Relaxed structures from a DFT study of these cases:
- an O vacancy with added H near the interface of orthorhombic Hf0.5Zr0.5O2(100) on amorphous SiO2
- an O vacancy near the interface of orthorhombic Hf0.5Zr0.5O2(100) on amorphous SiO2

They can include metastable forms and reference structures, such as a clean host or a free molecule. Learned potentials proposed many of the starting structures, and made any amorphous part.

A periodic cell (HHf25O173Si37Zr25, net moment 1 μB), relaxed in r2SCAN:
261
Lattice="11.3069 0 0 0.0483 11.343 0 0 0 25.8547" pbc="T T T"
O 9.686 7.999 0.006
O 11.189 10.28 0.036
O 6.739 1.065 0.139
O 2.878 6.012 0.171
O 4.947 7.652 0.227
O 7.264 8.845 0.249
O 9.311 1.875 0.265
O 0.341 6.784 0.323
O 4.886 4.12 0.394
O 2.449 10.924 0.381
Zr 9.113 4.123 0.936
Hf 1.093 4.975 0.941
Zr 2.426 1.85 0.957
Hf 3.557 9.298 1.057
Zr 11.295 8.615 1.192
Hf 5.92 2.778 1.347
Zr 4.649 5.839 1.298
Zr 6.836 10.7 1.271
Hf 10.466 0.619 1.439
Hf 8.232 7.406 1.399
O 8.802 10.744 1.738
O 4.258 1.601 1.778
O 10.916 3.686 1.822
O 6.6 6.201 1.851
O 1.862 8.45 1.879
O 7.693 3.326 2.419
O 2.03 3.423 2.435
O 5.319 10.097 2.405
O 0.938 1.1 2.475
O 8.9 5.614 2.578
O 9.913 7.934 2.561
O 6.492 1.03 2.734
O 3.215 5.595 2.672
O 4.162 7.927 2.656
O 11.04 10.245 2.69
O 0.704 6.127 2.936
O 5.292 4.033 2.996
O 7.484 8.684 2.961
O 3.009 10.735 3.046
O 9.788 1.624 3.112
Zr 4.602 0.521 3.623
Zr 0.265 2.863 3.62
Zr 7.062 5.124 3.647
Zr 2.424 7.339 3.621
Zr 9.272 9.707 3.726
Hf 7.951 1.821 4.02
Hf 3.43 4.088 4.022
Hf 10.307 6.309 4.013
Hf 5.649 8.604 3.961
Hf 1.255 10.898 3.995
O 3.486 1.994 4.461
O 10.327 4.243 4.513
O 5.821 6.54 4.46
O 1.239 8.805 4.497
O 8.085 11.107 4.522
O 5.059 10.349 5.036
O 0.503 1.302 5.067
O 7.298 3.564 5.058
O 2.752 5.825 5.131
O 9.571 8.102 5.057
O 1.676 3.571 5.226
O 8.47 5.838 5.217
O 6.176 1.304 5.323
O 3.942 8.095 5.26
O 10.711 10.399 5.282
O 4.687 4.262 5.711
O 0.178 6.528 5.719
O 6.962 8.821 5.671
O 2.456 11.091 5.739
O 9.162 2.015 5.768
Zr 2.301 1.82 6.3
Zr 9.113 4.091 6.302
Zr 4.574 6.361 6.283
Zr 0.079 8.644 6.278
Zr 6.853 10.899 6.29
Hf 10.371 0.646 6.64
Hf 8.124 7.437 6.59
Hf 3.639 9.688 6.621
Hf 5.861 2.889 6.657
Hf 1.365 5.149 6.662
O 6.431 6.245 7.103
O 1.931 8.539 7.119
O 4.141 1.738 7.175
O 10.953 3.978 7.173
O 8.685 10.839 7.177
O 9.893 7.969 7.646
O 0.834 1.149 7.682
O 7.627 3.443 7.722
O 3.152 5.665 7.703
O 5.396 10.243 7.662
O 8.782 5.703 7.843
O 11.053 10.233 7.844
O 2.001 3.404 7.917
O 4.278 7.99 7.869
O 6.532 1.157 7.965
O 7.511 8.572 8.328
O 9.766 1.76 8.437
O 5.245 3.962 8.412
O 0.753 6.276 8.35
O 3.043 10.815 8.392
Zr 4.743 0.646 8.949
Zr 6.939 5.245 8.918
Zr 2.505 7.454 8.896
Zr 9.231 9.739 8.889
Zr 0.187 2.899 8.975
Hf 10.209 6.434 9.189
Hf 1.203 10.873 9.211
Hf 7.915 1.961 9.34
Hf 3.423 4.087 9.329
Hf 5.697 8.708 9.296
O 5.679 6.618 9.687
O 1.216 8.799 9.654
O 10.3 4.372 9.817
O 3.521 1.987 9.956
O 8.303 11.3 9.993
O 9.605 8.162 10.236
O 0.548 1.249 10.288
O 2.724 5.851 10.263
O 5.142 10.473 10.26
O 7.282 3.737 10.413
O 8.408 6.001 10.413
O 10.704 10.376 10.378
O 6.166 1.478 10.612
O 1.615 3.567 10.56
O 3.892 8.228 10.57
O 7.009 8.955 10.944
O 4.645 4.31 11.048
O 11.32 6.564 11.031
O 9.099 2.228 11.115
O 2.263 10.871 11.138
Zr 2.252 1.606 11.52
Zr 9.036 4.301 11.505
Zr 4.438 6.425 11.476
Zr 0.15 8.679 11.455
Hf 9.867 0.418 11.639
Zr 6.7 10.974 11.673
Hf 1.208 5.227 11.858
Hf 8.243 7.596 11.857
Hf 5.908 3.076 12.111
O 6.386 6.394 12.166
O 1.837 8.292 12.32
Hf 3.363 9.558 12.349
O 10.888 3.891 12.442
O 8.423 11.024 12.599
O 2.965 5.825 12.836
O 9.886 8.336 12.872
O 3.483 0.919 12.988
O 8.814 5.845 13.008
O 11.002 10.518 12.975
O 6.092 1.286 13.125
O 5.212 10.383 13.129
H 10.316 1.637 13.158
O 1.91 3.216 13.157
O 7.466 3.844 13.229
O 4.615 7.749 13.217
Si 0.209 2.638 13.281
O 4.515 3.41 13.558
Si 6.112 7.25 13.588
O 7.299 8.297 13.553
Si 4.828 0.505 13.812
O 0.738 5.849 13.751
Si 10.346 9.431 14.015
Si 7.84 5.181 14.159
O 2.749 9.859 14.231
Si 3.113 3.471 14.337
Si 2.21 6.103 14.324
O 6.508 6.035 14.633
O 0.306 8.807 14.79
O 0.088 2.679 14.866
O 2.814 4.84 15.142
O 9.214 9.682 15.146
O 2.469 7.415 15.204
Si 1.872 8.928 15.202
O 4.815 0.687 15.432
O 2.88 2.317 15.453
O 8.727 4.988 15.491
O 0.399 0.281 16.015
Si 11.188 1.798 16.188
Si 4.123 1.85 16.368
O 9.539 7.374 16.412
O 9.595 1.711 16.49
O 5.066 3.177 16.543
Si 9.224 8.962 16.616
Si 9.446 5.787 16.718
O 1.78 9.511 16.733
O 10.842 5.024 17.045
Si 0.559 10.48 17.178
O 7.518 3.069 17.299
O 0.617 2.638 17.361
O 7.793 9.14 17.41
O 10.452 9.684 17.415
Si 8.762 2.189 17.788
Si 6.066 3.582 17.751
O 3.687 1.415 17.875
Si 11.124 3.825 18.119
O 8.667 5.603 18.109
O 6.131 5.157 18.155
O 0.864 11.319 18.531
O 8.205 0.902 18.578
O 9.763 3.111 18.681
Si 7.092 8.925 18.886
O 5.597 2.736 19.048
Si 7.368 5.822 19.008
O 5.478 9.067 19.176
Si 4.272 1.856 19.342
O 0.684 4.351 19.348
O 7.33 7.394 19.308
O 1.312 6.916 19.704
Si 8.473 0.086 19.943
O 7.805 9.986 19.878
Si 0.326 10.948 20.009
O 4.709 0.533 20.135
O 0.553 9.37 20.111
O 10.083 11.253 20.175
O 3.321 2.675 20.389
O 7.504 5.073 20.428
Si 1.182 5.45 20.384
O 3.1 8.765 20.418
Si 1.575 8.248 20.592
Si 4.71 8.809 20.605
O 2.644 5.106 20.947
O 1.031 0.445 21.145
O 7.942 0.961 21.172
O 5.103 4.385 21.193
O 5.194 7.449 21.347
Si 3.596 3.917 21.432
Si 4.709 0.168 21.718
Si 6.604 4.637 21.695
O 0.192 5.539 21.668
O 5.107 9.945 21.697
O 1.12 7.941 22.123
O 7.231 3.282 22.286
O 3.29 0.41 22.393
Si 7.248 1.683 22.405
O 5.76 1.073 22.545
Si 1.719 0.658 22.573
O 6.515 5.789 22.834
Si 0.472 6.627 22.841
Si 5.469 7.028 22.891
O 3.416 3.669 23.032
O 1.425 2.141 23.154
O 4.095 6.674 23.654
O 10.416 6.791 23.687
O 6.17 8.229 23.746
O 1.239 10.931 23.682
O 8.108 1.392 23.756
O 1.621 6.19 23.876
Si 2.537 2.859 24.133
Si 2.834 6.941 24.669
O 3.329 1.74 24.974
O 2.663 8.473 25.159
Si 7.937 1.899 25.26
Si 10.195 6.454 25.272
Si 5.881 8.682 25.252
Si 1.144 11.109 25.268
O 1.886 3.593 25.483
O 10.69 4.802 25.516
O 7.447 3.403 25.623
O 5.207 10.107 25.633
O 0.6 1.236 25.793
O 8.645 5.907 25.813

A periodic cell (HHf25O173Si37Zr25, charge -1), relaxed in r2SCAN:
261
Lattice="11.3069 0 0 0.0483 11.343 0 0 0 25.8547" pbc="T T T"
O 11.204 10.274 0.025
O 6.751 1.058 0.118
O 2.873 6.016 0.149
O 9.321 1.862 0.244
O 4.934 7.664 0.234
O 0.347 6.783 0.304
O 7.262 8.845 0.261
O 4.895 4.126 0.382
O 2.459 10.939 0.38
Zr 9.118 4.115 0.932
Zr 2.43 1.852 0.954
Hf 1.097 4.978 0.951
Hf 3.559 9.324 1.101
Zr 11.304 8.61 1.186
Hf 5.925 2.778 1.334
Zr 4.647 5.843 1.292
Zr 6.848 10.709 1.277
Hf 10.475 0.614 1.435
Hf 8.238 7.401 1.401
O 8.812 10.738 1.726
O 4.266 1.596 1.764
O 10.922 3.677 1.81
O 6.599 6.202 1.844
O 1.865 8.445 1.885
O 7.697 3.321 2.404
O 2.035 3.418 2.422
O 5.337 10.089 2.415
O 0.949 1.093 2.463
O 8.9 5.612 2.573
O 9.924 7.928 2.555
O 6.497 1.032 2.72
O 3.212 5.59 2.657
O 4.163 7.926 2.673
O 11.046 10.24 2.685
O 0.704 6.117 2.924
O 5.297 4.03 2.982
O 7.497 8.668 2.969
O 3.022 10.719 3.022
O 9.791 1.62 3.097
Zr 4.618 0.517 3.628
Zr 0.27 2.858 3.621
Zr 7.067 5.12 3.647
Zr 2.429 7.335 3.639
Zr 9.281 9.696 3.734
Hf 7.96 1.814 4.019
Hf 3.441 4.085 4.019
Hf 10.312 6.301 4.019
Hf 5.662 8.596 3.978
Hf 1.266 10.886 3.995
O 3.494 1.989 4.442
O 10.326 4.236 4.497
O 5.83 6.53 4.457
O 1.25 8.799 4.498
O 8.087 11.101 4.505
O 0.509 1.291 5.046
O 7.303 3.558 5.049
O 5.064 10.346 5.039
O 2.766 5.819 5.121
O 9.577 8.095 5.058
O 1.68 3.568 5.203
O 8.479 5.831 5.222
O 6.179 1.3 5.306
O 3.956 8.087 5.274
O 10.729 10.386 5.28
O 4.691 4.25 5.709
O 0.195 6.525 5.707
O 6.964 8.811 5.677
O 2.474 11.083 5.723
O 9.167 2.006 5.758
Zr 2.31 1.817 6.296
Zr 9.104 4.087 6.309
Zr 4.591 6.352 6.3
Zr 0.073 8.638 6.302
Zr 6.854 10.899 6.304
Hf 10.372 0.626 6.64
Hf 8.131 7.43 6.614
Hf 3.646 9.685 6.638
Hf 5.874 2.875 6.666
Hf 1.382 5.143 6.657
O 10.955 3.977 7.142
O 6.441 6.223 7.11
O 1.932 8.533 7.124
O 8.697 10.8 7.136
O 4.141 1.738 7.178
O 0.841 1.139 7.649
O 9.903 7.949 7.649
O 7.641 3.44 7.722
O 3.163 5.661 7.691
O 5.405 10.238 7.671
O 6.527 1.176 7.942
O 2.016 3.399 7.869
O 8.788 5.7 7.866
O 4.277 7.986 7.878
O 11.047 10.232 7.868
O 7.505 8.542 8.33
O 9.762 1.734 8.422
O 5.271 3.943 8.423
O 0.761 6.254 8.351
O 3.044 10.803 8.395
Zr 0.174 2.902 8.93
Zr 2.505 7.444 8.903
Zr 9.2 9.741 8.917
Zr 4.75 0.648 8.995
Zr 6.965 5.234 8.959
Hf 10.226 6.399 9.232
Hf 1.218 10.871 9.227
Hf 3.455 4.028 9.318
Hf 5.691 8.713 9.316
Hf 7.929 1.929 9.358
O 5.673 6.606 9.691
O 1.206 8.792 9.657
O 10.293 4.345 9.807
O 8.143 11.243 9.833
O 3.504 1.96 9.983
O 0.535 1.262 10.232
O 2.751 5.807 10.239
O 9.627 8.142 10.238
O 5.136 10.468 10.278
O 1.61 3.548 10.436
O 7.314 3.717 10.426
O 10.674 10.409 10.418
O 8.434 5.971 10.466
O 6.174 1.474 10.594
O 3.867 8.218 10.573
O 7.03 8.957 10.925
O 4.634 4.306 11.08
O 0.084 6.532 11.072
O 9.127 2.183 11.173
O 2.201 10.868 11.168
Zr 4.409 6.432 11.487
Zr 0.156 8.674 11.463
Zr 2.151 1.651 11.624
Zr 9.06 4.254 11.614
Hf 10.204 0.523 11.738
Zr 6.811 10.975 11.659
Hf 1.284 5.068 11.756
Hf 8.236 7.594 11.852
Hf 5.94 3.065 12.1
O 6.351 6.459 12.133
O 11.008 3.894 12.312
O 1.81 8.354 12.373
Hf 3.347 9.615 12.409
O 8.566 11.117 12.476
H 0.418 1.368 12.607
O 2.789 5.959 12.844
O 2.258 3.3 12.929
O 9.882 8.311 12.875
O 3.513 0.837 12.974
O 6.153 1.254 13.094
O 8.739 5.937 13.068
O 5.259 10.352 13.14
O 11.031 10.467 13.06
O 7.429 3.899 13.232
O 4.565 7.758 13.224
O 7.27 8.341 13.536
O 4.725 3.4 13.649
Si 6.08 7.295 13.568
Si 4.889 0.485 13.789
Si 10.757 4.067 14.002
O 0.665 5.421 13.96
Si 10.305 9.39 14.033
Si 3.236 3.445 14.238
Si 7.794 5.218 14.203
O 2.732 9.791 14.315
Si 2.164 5.991 14.383
O 0.197 2.719 14.643
O 6.417 6.063 14.592
O 0.224 8.749 14.857
O 2.959 4.804 15.103
O 9.149 9.675 15.132
Si 1.794 8.886 15.247
O 2.281 7.323 15.256
O 4.892 0.693 15.415
O 2.96 2.316 15.385
O 8.472 5.17 15.678
O 0.459 0.358 15.954
Si 11.284 1.903 16.008
Si 4.186 1.867 16.327
O 9.684 1.818 16.366
O 5.143 3.179 16.559
O 9.526 7.45 16.552
Si 9.181 9.04 16.636
Si 9.388 5.862 16.814
O 1.696 9.526 16.764
O 10.803 5.059 16.963
Si 0.523 10.585 17.146
O 0.705 2.752 17.196
O 7.593 3.042 17.337
O 7.742 9.219 17.414
O 10.387 9.838 17.389
Si 8.881 2.18 17.72
O 3.726 1.439 17.84
Si 6.142 3.566 17.77
Si 11.183 3.862 18.025
O 6.225 5.139 18.195
O 8.778 5.621 18.282
O 0.734 0.098 18.507
O 8.395 0.855 18.503
O 9.881 3.085 18.63
Si 7.072 8.969 18.892
O 5.647 2.718 19.061
Si 7.411 5.849 19.079
O 5.459 9.08 19.192
Si 4.297 1.861 19.315
O 0.736 4.406 19.255
O 7.336 7.436 19.293
O 1.34 6.937 19.679
Si 8.516 0.108 19.927
O 7.774 10.043 19.881
O 0.63 9.411 19.996
Si 0.335 10.982 19.991
O 4.693 0.524 20.112
Si 1.205 5.467 20.344
O 10.092 11.193 20.29
O 3.35 2.689 20.362
O 7.517 5.156 20.525
O 3.115 8.753 20.475
Si 1.574 8.269 20.57
Si 4.722 8.814 20.631
O 2.66 5.112 20.92
O 1.07 0.451 21.128
O 7.953 1.067 21.086
O 5.117 4.396 21.203
Si 3.607 3.924 21.418
O 5.237 7.46 21.363
O 0.207 5.547 21.625
Si 4.719 0.182 21.7
O 5.121 9.96 21.708
Si 6.598 4.665 21.753
O 1.025 7.985 22.074
O 7.24 3.311 22.325
O 3.311 0.436 22.393
Si 7.271 1.709 22.376
O 5.788 1.089 22.5
Si 1.737 0.667 22.568
Si 0.448 6.644 22.808
O 6.481 5.791 22.91
Si 5.463 7.053 22.92
O 3.409 3.68 23.015
O 1.427 2.148 23.143
O 4.071 6.728 23.649
O 8.122 1.383 23.726
O 10.395 6.766 23.667
O 1.259 10.936 23.672
O 1.614 6.248 23.835
O 6.169 8.256 23.763
Si 2.538 2.868 24.128
Si 2.812 6.977 24.673
O 3.335 1.75 24.962
Si 7.948 1.89 25.237
O 2.642 8.501 25.178
Si 10.196 6.446 25.264
Si 5.873 8.695 25.273
Si 1.157 11.108 25.263
O 1.887 3.602 25.473
O 10.695 4.8 25.511
O 7.458 3.394 25.601
O 5.204 10.121 25.652
O 0.607 1.235 25.78
O 8.647 5.9 25.809
O 9.689 7.992 25.851

A periodic cell (HHf25O173Si37Zr25, charge +1), relaxed in r2SCAN:
261
Lattice="11.3069 0 0 0.0483 11.343 0 0 0 25.8547" pbc="T T T"
O 11.173 10.283 0.026
O 6.723 1.078 0.137
O 2.861 6.014 0.141
O 4.935 7.666 0.224
O 9.3 1.887 0.275
O 0.333 6.782 0.295
O 7.257 8.85 0.25
O 4.872 4.124 0.384
O 2.434 10.924 0.364
Zr 2.417 1.849 0.941
Zr 9.105 4.124 0.927
Hf 1.085 4.975 0.914
Hf 3.547 9.302 1.03
Zr 11.286 8.611 1.168
Hf 5.911 2.786 1.334
Zr 4.635 5.847 1.272
Zr 6.825 10.708 1.252
Hf 10.461 0.618 1.423
Hf 8.225 7.407 1.383
O 8.792 10.747 1.729
O 4.249 1.61 1.768
O 10.909 3.704 1.819
O 6.586 6.206 1.842
O 1.854 8.456 1.864
O 7.683 3.337 2.411
O 2.024 3.429 2.43
O 5.317 10.106 2.395
O 0.929 1.107 2.458
O 9.905 7.941 2.542
O 8.889 5.623 2.582
O 6.486 1.042 2.722
O 3.206 5.606 2.652
O 4.153 7.941 2.656
O 11.037 10.246 2.677
O 0.696 6.148 2.932
O 5.284 4.042 2.993
O 7.479 8.679 2.963
O 3.006 10.75 3.03
O 9.784 1.634 3.101
Zr 4.598 0.531 3.601
Zr 0.259 2.874 3.602
Zr 7.05 5.136 3.632
Zr 2.411 7.348 3.601
Zr 9.259 9.715 3.701
Hf 5.642 8.612 3.948
Hf 7.948 1.833 3.996
Hf 3.425 4.103 4.005
Hf 10.3 6.323 4.003
Hf 1.253 10.906 3.971
O 3.486 2.009 4.453
O 10.33 4.261 4.515
O 5.82 6.551 4.466
O 1.244 8.817 4.496
O 8.078 11.121 4.503
O 0.505 1.308 5.039
O 9.568 8.114 5.046
O 5.057 10.361 5.025
O 7.297 3.577 5.05
O 2.749 5.84 5.116
O 1.67 3.587 5.229
O 8.461 5.853 5.229
O 6.163 1.323 5.307
O 3.947 8.107 5.276
O 10.709 10.408 5.26
O 4.683 4.278 5.714
O 0.175 6.547 5.724
O 6.954 8.835 5.673
O 2.465 11.106 5.727
O 9.162 2.038 5.753
Zr 2.315 1.831 6.269
Zr 9.108 4.109 6.284
Zr 4.572 6.367 6.274
Zr 0.069 8.663 6.256
Zr 6.843 10.918 6.27
Hf 10.369 0.652 6.589
Hf 5.878 2.901 6.634
Hf 8.109 7.457 6.581
Hf 3.651 9.707 6.609
Hf 1.37 5.171 6.651
O 6.424 6.259 7.13
O 1.927 8.571 7.123
O 8.681 10.855 7.129
O 4.131 1.793 7.198
O 10.942 4.017 7.193
O 0.827 1.171 7.629
O 9.875 8.001 7.631
O 7.637 3.466 7.717
O 3.15 5.687 7.685
O 5.398 10.268 7.66
O 11.037 10.261 7.831
O 6.521 1.205 7.935
O 2.001 3.423 7.919
O 8.789 5.717 7.872
O 4.27 8.022 7.908
O 7.486 8.572 8.346
O 9.771 1.783 8.419
O 5.283 3.977 8.429
O 0.758 6.321 8.366
O 3.047 10.843 8.389
Zr 0.19 2.898 8.921
Zr 6.948 5.27 8.924
Zr 2.488 7.502 8.872
Zr 9.18 9.801 8.88
Zr 4.749 0.653 8.953
Hf 10.187 6.538 9.169
Hf 1.199 10.903 9.151
Hf 7.925 1.941 9.309
Hf 3.483 4.02 9.299
Hf 5.69 8.724 9.332
O 1.199 8.855 9.649
O 5.671 6.628 9.75
O 8.121 11.269 9.841
O 3.534 1.961 10.006
O 10.552 4.495 9.955
O 0.587 1.274 10.203
O 2.754 5.826 10.205
O 9.559 8.236 10.231
O 5.133 10.493 10.274
O 7.356 3.739 10.41
O 8.458 5.999 10.423
O 10.654 10.495 10.377
O 1.666 3.508 10.541
O 6.201 1.509 10.604
O 3.88 8.225 10.664
O 11.306 6.725 11.012
O 6.986 8.945 11.005
O 9.259 2.276 11.096
O 4.641 4.305 11.08
O 2.179 10.909 11.155
Hf 1.154 5.234 11.428
Zr 0.108 8.804 11.448
Zr 9.1 4.313 11.508
Zr 4.416 6.395 11.518
Zr 2.181 1.61 11.594
Hf 10.17 0.564 11.729
Zr 6.78 10.984 11.663
Hf 8.208 7.576 11.879
Hf 6.002 3.042 12.059
O 6.387 6.289 12.179
O 1.766 8.408 12.331
Hf 3.304 9.64 12.343
O 8.534 11.226 12.479
H 0.388 1.491 12.562
O 11.014 4.156 12.561
O 2.468 5.917 12.813
O 9.846 8.335 12.867
O 3.461 0.825 12.992
O 8.848 5.817 13.022
O 10.992 10.486 13.037
O 6.095 1.228 13.091
O 5.22 10.314 13.122
O 7.598 3.752 13.213
O 1.985 3.275 13.346
O 4.566 7.443 13.364
O 4.637 3.3 13.505
Si 6.115 7.067 13.649
O 7.251 8.175 13.6
Si 4.842 0.441 13.797
Si 0.48 3.776 13.93
Si 10.3 9.392 14.042
Si 7.932 5.079 14.176
O 2.748 9.79 14.271
Si 3.335 3.476 14.375
Si 2.239 5.989 14.464
O 0.794 5.195 14.649
O 11.069 2.598 14.702
O 6.577 5.86 14.668
O 0.248 8.747 14.81
O 3.325 4.947 15.04
O 9.145 9.654 15.139
Si 1.813 8.903 15.226
O 2.323 7.354 15.259
O 4.806 0.648 15.416
O 2.953 2.388 15.507
O 8.863 4.924 15.486
O 0.347 0.283 15.946
Si 11.082 1.78 16.108
Si 4.169 1.8 16.402
O 9.487 7.365 16.433
O 9.529 1.645 16.515
O 5.147 3.098 16.566
Si 9.162 8.955 16.624
O 1.71 9.531 16.737
Si 9.447 5.781 16.763
O 0.587 2.696 17.17
O 10.853 5.088 17.163
Si 0.488 10.513 17.153
O 7.558 3.069 17.401
O 7.739 9.134 17.419
O 10.389 9.707 17.391
Si 6.085 3.541 17.811
O 3.701 1.369 17.895
Si 8.779 2.146 17.854
Si 11.161 3.801 18.113
O 8.609 5.556 18.102
O 6.089 5.116 18.209
O 0.693 0.061 18.486
O 8.24 0.855 18.638
O 9.838 3.046 18.699
Si 7.061 8.899 18.903
Si 7.338 5.795 19.036
O 5.606 2.675 19.087
O 5.452 9.036 19.192
O 0.78 4.247 19.333
O 7.318 7.368 19.309
Si 4.272 1.808 19.374
O 1.298 6.853 19.66
O 0.637 9.359 19.947
O 7.781 9.941 19.906
Si 8.482 0.021 19.997
Si 0.324 10.927 19.98
O 4.693 0.481 20.162
O 10.08 11.137 20.262
O 3.322 2.646 20.403
Si 1.205 5.395 20.363
O 3.103 8.669 20.441
O 7.51 5.054 20.456
Si 1.558 8.2 20.531
Si 4.704 8.756 20.627
O 2.672 5.098 20.941
O 1.063 0.402 21.11
O 7.951 0.914 21.207
O 5.116 4.349 21.202
Si 3.605 3.898 21.434
O 5.232 7.405 21.352
O 0.201 5.487 21.638
Si 4.702 0.12 21.746
Si 6.61 4.603 21.72
O 5.08 9.894 21.725
O 1.006 7.942 22.04
O 7.231 3.242 22.299
O 3.287 0.384 22.421
Si 7.245 1.643 22.426
Si 1.713 0.635 22.555
O 5.762 1.024 22.565
Si 0.436 6.612 22.792
O 6.515 5.744 22.869
Si 5.485 6.997 22.902
O 3.408 3.664 23.032
O 1.418 2.123 23.128
O 4.098 6.673 23.654
O 10.387 6.753 23.655
O 1.209 10.921 23.665
O 8.113 1.365 23.773
O 1.61 6.23 23.823
O 6.189 8.202 23.751
Si 2.52 2.846 24.116
Si 2.82 6.948 24.641
O 3.313 1.734 24.966
O 2.655 8.479 25.143
Si 10.183 6.446 25.247
Si 5.88 8.682 25.242
Si 1.127 11.108 25.25
Si 7.93 1.902 25.261
O 1.868 3.588 25.464
O 10.678 4.796 25.502
O 7.438 3.408 25.614
O 5.205 10.111 25.614
O 0.586 1.236 25.777
O 8.635 5.904 25.808
O 9.678 7.993 25.836
